Relaxed structures: Nb7Mo

In Nb7Mo, every Nb atom was replaced by Ti, V, Zr or Hf. Each began in the structure of Nb7Mo, and the atoms and the lattice relaxed within its symmetry.

Nb7Mo (P4/mmm), relaxed in r2SCAN (our DFT code):
{"group": "P4/mmm", "cell": {"a": 3.274, "c": 13.173}, "sites": [["Mo", "1b", 0, 0, 0.5], ["Nb", "1a", 0, 0, 0], ["Nb", "2g", 0, 0, 0.2512], ["Nb", "2h", 0.5, 0.5, 0.1267], ["Nb", "2h", 0.5, 0.5, 0.3808]]}

Nb7Mo (P4/mmm), relaxed in PBEsol (our DFT code):
{"group": "P4/mmm", "cell": {"a": 3.245, "c": 13.048}, "sites": [["Mo", "1b", 0, 0, 0.5], ["Nb", "1a", 0, 0, 0], ["Nb", "2g", 0, 0, 0.2512], ["Nb", "2h", 0.5, 0.5, 0.1268], ["Nb", "2h", 0.5, 0.5, 0.3803]]}

Nb7Mo (P4/mmm), relaxed in LDA (VASP):
{"group": "P4/mmm", "cell": {"a": 3.221, "c": 12.958}, "sites": [["Mo", "1b", 0, 0, 0.5], ["Nb", "1a", 0, 0, 0], ["Nb", "2g", 0, 0, 0.251], ["Nb", "2h", 0.5, 0.5, 0.1267], ["Nb", "2h", 0.5, 0.5, 0.38]]}

Nb7Mo (P4/mmm), relaxed in r2SCAN+SOC (our DFT code):
{"group": "P4/mmm", "cell": {"a": 3.275, "c": 13.175}, "sites": [["Mo", "1b", 0, 0, 0.5], ["Nb", "1a", 0, 0, 0], ["Nb", "2g", 0, 0, 0.2512], ["Nb", "2h", 0.5, 0.5, 0.1267], ["Nb", "2h", 0.5, 0.5, 0.3808]]}

Nb7Mo (P4/mmm), relaxed in MS0 (VASP):
{"group": "P4/mmm", "cell": {"a": 3.261, "c": 13.118}, "sites": [["Mo", "1b", 0, 0, 0.5], ["Nb", "1a", 0, 0, 0], ["Nb", "2g", 0, 0, 0.2509], ["Nb", "2h", 0.5, 0.5, 0.1268], ["Nb", "2h", 0.5, 0.5, 0.3805]]}

Nb7Mo (P4/mmm), relaxed in HSE06 (our DFT code):
{"group": "P4/mmm", "cell": {"a": 3.248, "c": 13.208}, "sites": [["Mo", "1b", 0, 0, 0.5], ["Nb", "1a", 0, 0, 0], ["Nb", "2g", 0, 0, 0.2513], ["Nb", "2h", 0.5, 0.5, 0.1269], ["Nb", "2h", 0.5, 0.5, 0.3813]]}

Nb7Mo (P4/mmm), relaxed in AM05 (SIESTA):
{"group": "P4/mmm", "cell": {"a": 3.248, "c": 13.059}, "sites": [["Mo", "1b", 0, 0, 0.5], ["Nb", "1a", 0, 0, 0], ["Nb", "2g", 0, 0, 0.2513], ["Nb", "2h", 0.5, 0.5, 0.1268], ["Nb", "2h", 0.5, 0.5, 0.3803]]}

Ti7Mo (P4/mmm), unstable to distortion according to a learned potential, relaxed in r2SCAN (our DFT code):
{"group": "P4/mmm", "cell": {"a": 3.107, "c": 14.119}, "sites": [["Mo", "1b", 0, 0, 0.5], ["Ti", "1a", 0, 0, 0], ["Ti", "2g", 0, 0, 0.261], ["Ti", "2h", 0.5, 0.5, 0.1312], ["Ti", "2h", 0.5, 0.5, 0.3929]]}

Ti7Mo (P4/mmm), unstable to distortion according to a learned potential, relaxed in PBEsol (our DFT code):
{"group": "P4/mmm", "cell": {"a": 3.09, "c": 13.747}, "sites": [["Mo", "1b", 0, 0, 0.5], ["Ti", "1a", 0, 0, 0], ["Ti", "2g", 0, 0, 0.2584], ["Ti", "2h", 0.5, 0.5, 0.1291], ["Ti", "2h", 0.5, 0.5, 0.3905]]}

Ti7Mo (P4/mmm), unstable to distortion according to a learned potential, relaxed in r2SCAN+SOC (our DFT code):
{"group": "P4/mmm", "cell": {"a": 3.109, "c": 14.102}, "sites": [["Mo", "1b", 0, 0, 0.5], ["Ti", "1a", 0, 0, 0], ["Ti", "2g", 0, 0, 0.2608], ["Ti", "2h", 0.5, 0.5, 0.1311], ["Ti", "2h", 0.5, 0.5, 0.3928]]}

Ti7Mo (P4/mmm), unstable to distortion according to a learned potential, relaxed in MS0 (VASP):
{"group": "P4/mmm", "cell": {"a": 3.086, "c": 14.398}, "sites": [["Mo", "1b", 0, 0, 0.5], ["Ti", "1a", 0, 0, 0], ["Ti", "2g", 0, 0, 0.2627], ["Ti", "2h", 0.5, 0.5, 0.1319], ["Ti", "2h", 0.5, 0.5, 0.3939]]}

Ti7Mo (P4/mmm), unstable to distortion according to a learned potential, relaxed in HSE06 (our DFT code):
{"group": "P4/mmm", "cell": {"a": 3.084, "c": 14.368}, "sites": [["Mo", "1b", 0, 0, 0.5], ["Ti", "1a", 0, 0, 0], ["Ti", "2g", 0, 0, 0.2618], ["Ti", "2h", 0.5, 0.5, 0.1328], ["Ti", "2h", 0.5, 0.5, 0.3962]]}

Ti7Mo (P4/mmm), unstable to distortion according to a learned potential, relaxed in AM05 (SIESTA):
{"group": "P4/mmm", "cell": {"a": 3.105, "c": 13.717}, "sites": [["Mo", "1b", 0, 0, 0.5], ["Ti", "1a", 0, 0, 0], ["Ti", "2g", 0, 0, 0.2582], ["Ti", "2h", 0.5, 0.5, 0.129], ["Ti", "2h", 0.5, 0.5, 0.3903]]}

V7Mo (P4/mmm), relaxed in r2SCAN (our DFT code):
{"group": "P4/mmm", "cell": {"a": 3.009, "c": 11.952}, "sites": [["Mo", "1b", 0, 0, 0.5], ["V", "1a", 0, 0, 0], ["V", "2g", 0, 0, 0.2461], ["V", "2h", 0.5, 0.5, 0.1228], ["V", "2h", 0.5, 0.5, 0.3717]]}

V7Mo (P4/mmm), relaxed in PBEsol (our DFT code):
{"group": "P4/mmm", "cell": {"a": 2.983, "c": 11.882}, "sites": [["Mo", "1b", 0, 0, 0.5], ["V", "1a", 0, 0, 0], ["V", "2g", 0, 0, 0.2463], ["V", "2h", 0.5, 0.5, 0.123], ["V", "2h", 0.5, 0.5, 0.3714]]}

V7Mo (P4/mmm), relaxed in r2SCAN+SOC (our DFT code):
{"group": "P4/mmm", "cell": {"a": 3.009, "c": 11.954}, "sites": [["Mo", "1b", 0, 0, 0.5], ["V", "1a", 0, 0, 0], ["V", "2g", 0, 0, 0.2461], ["V", "2h", 0.5, 0.5, 0.1229], ["V", "2h", 0.5, 0.5, 0.3717]]}

V7Mo (P4/mmm), relaxed in MS0 (VASP):
{"group": "P4/mmm", "cell": {"a": 3.02, "c": 11.892}, "sites": [["Mo", "1b", 0, 0, 0.5], ["V", "1a", 0, 0, 0], ["V", "2g", 0, 0, 0.2456], ["V", "2h", 0.5, 0.5, 0.1227], ["V", "2h", 0.5, 0.5, 0.3714]]}

V7Mo (P4/mmm), relaxed in HSE06 (our DFT code):
{"group": "P4/mmm", "cell": {"a": 2.996, "c": 11.846}, "sites": [["Mo", "1b", 0, 0, 0.5], ["V", "1a", 0, 0, 0], ["V", "2g", 0, 0, 0.2451], ["V", "2h", 0.5, 0.5, 0.1215], ["V", "2h", 0.5, 0.5, 0.3708]]}

V7Mo (P4/mmm), relaxed in AM05 (SIESTA):
{"group": "P4/mmm", "cell": {"a": 2.988, "c": 11.932}, "sites": [["Mo", "1b", 0, 0, 0.5], ["V", "1a", 0, 0, 0], ["V", "2g", 0, 0, 0.2466], ["V", "2h", 0.5, 0.5, 0.1231], ["V", "2h", 0.5, 0.5, 0.3717]]}

Zr7Mo (P4/mmm), relaxed in r2SCAN (our DFT code):
{"group": "P4/mmm", "cell": {"a": 3.314, "c": 16.19}, "sites": [["Mo", "1b", 0, 0, 0.5], ["Zr", "1a", 0, 0, 0], ["Zr", "2g", 0, 0, 0.2668], ["Zr", "2h", 0.5, 0.5, 0.134], ["Zr", "2h", 0.5, 0.5, 0.4004]]}

Zr7Mo (P4/mmm), relaxed in PBEsol (our DFT code):
{"group": "P4/mmm", "cell": {"a": 3.277, "c": 15.8}, "sites": [["Mo", "1b", 0, 0, 0.5], ["Zr", "1a", 0, 0, 0], ["Zr", "2g", 0, 0, 0.2656], ["Zr", "2h", 0.5, 0.5, 0.1332], ["Zr", "2h", 0.5, 0.5, 0.3984]]}

Zr7Mo (P4/mmm), relaxed in r2SCAN+SOC (our DFT code):
{"group": "P4/mmm", "cell": {"a": 3.316, "c": 16.17}, "sites": [["Mo", "1b", 0, 0, 0.5], ["Zr", "1a", 0, 0, 0], ["Zr", "2g", 0, 0, 0.2668], ["Zr", "2h", 0.5, 0.5, 0.134], ["Zr", "2h", 0.5, 0.5, 0.4003]]}

Zr7Mo (P4/mmm), relaxed in MS0 (VASP):
{"group": "P4/mmm", "cell": {"a": 3.298, "c": 16.237}, "sites": [["Mo", "1b", 0, 0, 0.5], ["Zr", "1a", 0, 0, 0], ["Zr", "2g", 0, 0, 0.2669], ["Zr", "2h", 0.5, 0.5, 0.134], ["Zr", "2h", 0.5, 0.5, 0.4006]]}

Zr7Mo (P4/mmm), relaxed in HSE06 (our DFT code):
{"group": "P4/mmm", "cell": {"a": 3.319, "c": 16.173}, "sites": [["Mo", "1b", 0, 0, 0.5], ["Zr", "1a", 0, 0, 0], ["Zr", "2g", 0, 0, 0.2669], ["Zr", "2h", 0.5, 0.5, 0.1346], ["Zr", "2h", 0.5, 0.5, 0.4029]]}

Zr7Mo (P4/mmm), relaxed in AM05 (SIESTA):
{"group": "P4/mmm", "cell": {"a": 3.29, "c": 15.787}, "sites": [["Mo", "1b", 0, 0, 0.5], ["Zr", "1a", 0, 0, 0], ["Zr", "2g", 0, 0, 0.2657], ["Zr", "2h", 0.5, 0.5, 0.1332], ["Zr", "2h", 0.5, 0.5, 0.3985]]}

Hf7Mo (P4/mmm), relaxed in r2SCAN (our DFT code):
{"group": "P4/mmm", "cell": {"a": 3.282, "c": 15.95}, "sites": [["Hf", "1a", 0, 0, 0], ["Hf", "2g", 0, 0, 0.2666], ["Hf", "2h", 0.5, 0.5, 0.1347], ["Hf", "2h", 0.5, 0.5, 0.4003], ["Mo", "1b", 0, 0, 0.5]]}

Hf7Mo (P4/mmm), relaxed in PBEsol (our DFT code):
{"group": "P4/mmm", "cell": {"a": 3.238, "c": 15.793}, "sites": [["Hf", "1a", 0, 0, 0], ["Hf", "2g", 0, 0, 0.2661], ["Hf", "2h", 0.5, 0.5, 0.1342], ["Hf", "2h", 0.5, 0.5, 0.399], ["Mo", "1b", 0, 0, 0.5]]}

Hf7Mo (P4/mmm), relaxed in LDA (VASP):
{"group": "P4/mmm", "cell": {"a": 3.2, "c": 15.583}, "sites": [["Hf", "1a", 0, 0, 0], ["Hf", "2g", 0, 0, 0.2655], ["Hf", "2h", 0.5, 0.5, 0.1336], ["Hf", "2h", 0.5, 0.5, 0.398], ["Mo", "1b", 0, 0, 0.5]]}

Hf7Mo (P4/mmm), relaxed in r2SCAN+SOC (our DFT code):
{"group": "P4/mmm", "cell": {"a": 3.279, "c": 15.937}, "sites": [["Hf", "1a", 0, 0, 0], ["Hf", "2g", 0, 0, 0.2665], ["Hf", "2h", 0.5, 0.5, 0.1345], ["Hf", "2h", 0.5, 0.5, 0.4001], ["Mo", "1b", 0, 0, 0.5]]}

Hf7Mo (P4/mmm), relaxed in MS0 (VASP):
{"group": "P4/mmm", "cell": {"a": 3.236, "c": 15.863}, "sites": [["Hf", "1a", 0, 0, 0], ["Hf", "2g", 0, 0, 0.2657], ["Hf", "2h", 0.5, 0.5, 0.1342], ["Hf", "2h", 0.5, 0.5, 0.3995], ["Mo", "1b", 0, 0, 0.5]]}

Hf7Mo (P4/mmm), relaxed in HSE06 (our DFT code):
{"group": "P4/mmm", "cell": {"a": 3.281, "c": 16.301}, "sites": [["Hf", "1a", 0, 0, 0], ["Hf", "2g", 0, 0, 0.2659], ["Hf", "2h", 0.5, 0.5, 0.135], ["Hf", "2h", 0.5, 0.5, 0.4035], ["Mo", "1b", 0, 0, 0.5]]}

Hf7Mo (P4/mmm), relaxed in AM05 (SIESTA):
{"group": "P4/mmm", "cell": {"a": 3.239, "c": 15.826}, "sites": [["Hf", "1a", 0, 0, 0], ["Hf", "2g", 0, 0, 0.2664], ["Hf", "2h", 0.5, 0.5, 0.1343], ["Hf", "2h", 0.5, 0.5, 0.3992], ["Mo", "1b", 0, 0, 0.5]]}

V7Mo (P4/mmm), held on the lattice of Nb7Mo, relaxed in r2SCAN (our DFT code):
{"group": "P4/mmm", "cell": {"a": 3.274, "c": 13.173}, "sites": [["Mo", "1b", 0, 0, 0.5], ["V", "1a", 0, 0, 0], ["V", "2g", 0, 0, 0.2459], ["V", "2h", 0.5, 0.5, 0.1257], ["V", "2h", 0.5, 0.5, 0.38]]}

V7Mo (P4/mmm), held on the lattice of Nb7Mo, relaxed in PBEsol (our DFT code):
{"group": "P4/mmm", "cell": {"a": 3.245, "c": 13.048}, "sites": [["Mo", "1b", 0, 0, 0.5], ["V", "1a", 0, 0, 0], ["V", "2g", 0, 0, 0.2462], ["V", "2h", 0.5, 0.5, 0.1259], ["V", "2h", 0.5, 0.5, 0.3794]]}

V7Mo (P4/mmm), held on the lattice of Nb7Mo, relaxed in r2SCAN+SOC (our DFT code):
{"group": "P4/mmm", "cell": {"a": 3.275, "c": 13.176}, "sites": [["Mo", "1b", 0, 0, 0.5], ["V", "1a", 0, 0, 0], ["V", "2g", 0, 0, 0.246], ["V", "2h", 0.5, 0.5, 0.1257], ["V", "2h", 0.5, 0.5, 0.3799]]}

V7Mo (P4/mmm), held on the lattice of Nb7Mo, relaxed in MS0 (VASP):
{"group": "P4/mmm", "cell": {"a": 3.261, "c": 13.118}, "sites": [["Mo", "1b", 0, 0, 0.5], ["V", "1a", 0, 0, 0], ["V", "2g", 0, 0, 0.2475], ["V", "2h", 0.5, 0.5, 0.1252], ["V", "2h", 0.5, 0.5, 0.3782]]}

V7Mo (P4/mmm), held on the lattice of Nb7Mo, relaxed in HSE06 (our DFT code):
{"group": "P4/mmm", "cell": {"a": 3.248, "c": 13.205}, "sites": [["Mo", "1b", 0, 0, 0.5], ["V", "1a", 0, 0, 0], ["V", "2g", 0, 0, 0.2402], ["V", "2h", 0.5, 0.5, 0.1253], ["V", "2h", 0.5, 0.5, 0.3798]]}

V7Mo (P4/mmm), held on the lattice of Nb7Mo, relaxed in AM05 (SIESTA):
{"group": "P4/mmm", "cell": {"a": 3.248, "c": 13.059}, "sites": [["Mo", "1b", 0, 0, 0.5], ["V", "1a", 0, 0, 0], ["V", "2g", 0, 0, 0.2468], ["V", "2h", 0.5, 0.5, 0.1254], ["V", "2h", 0.5, 0.5, 0.3791]]}
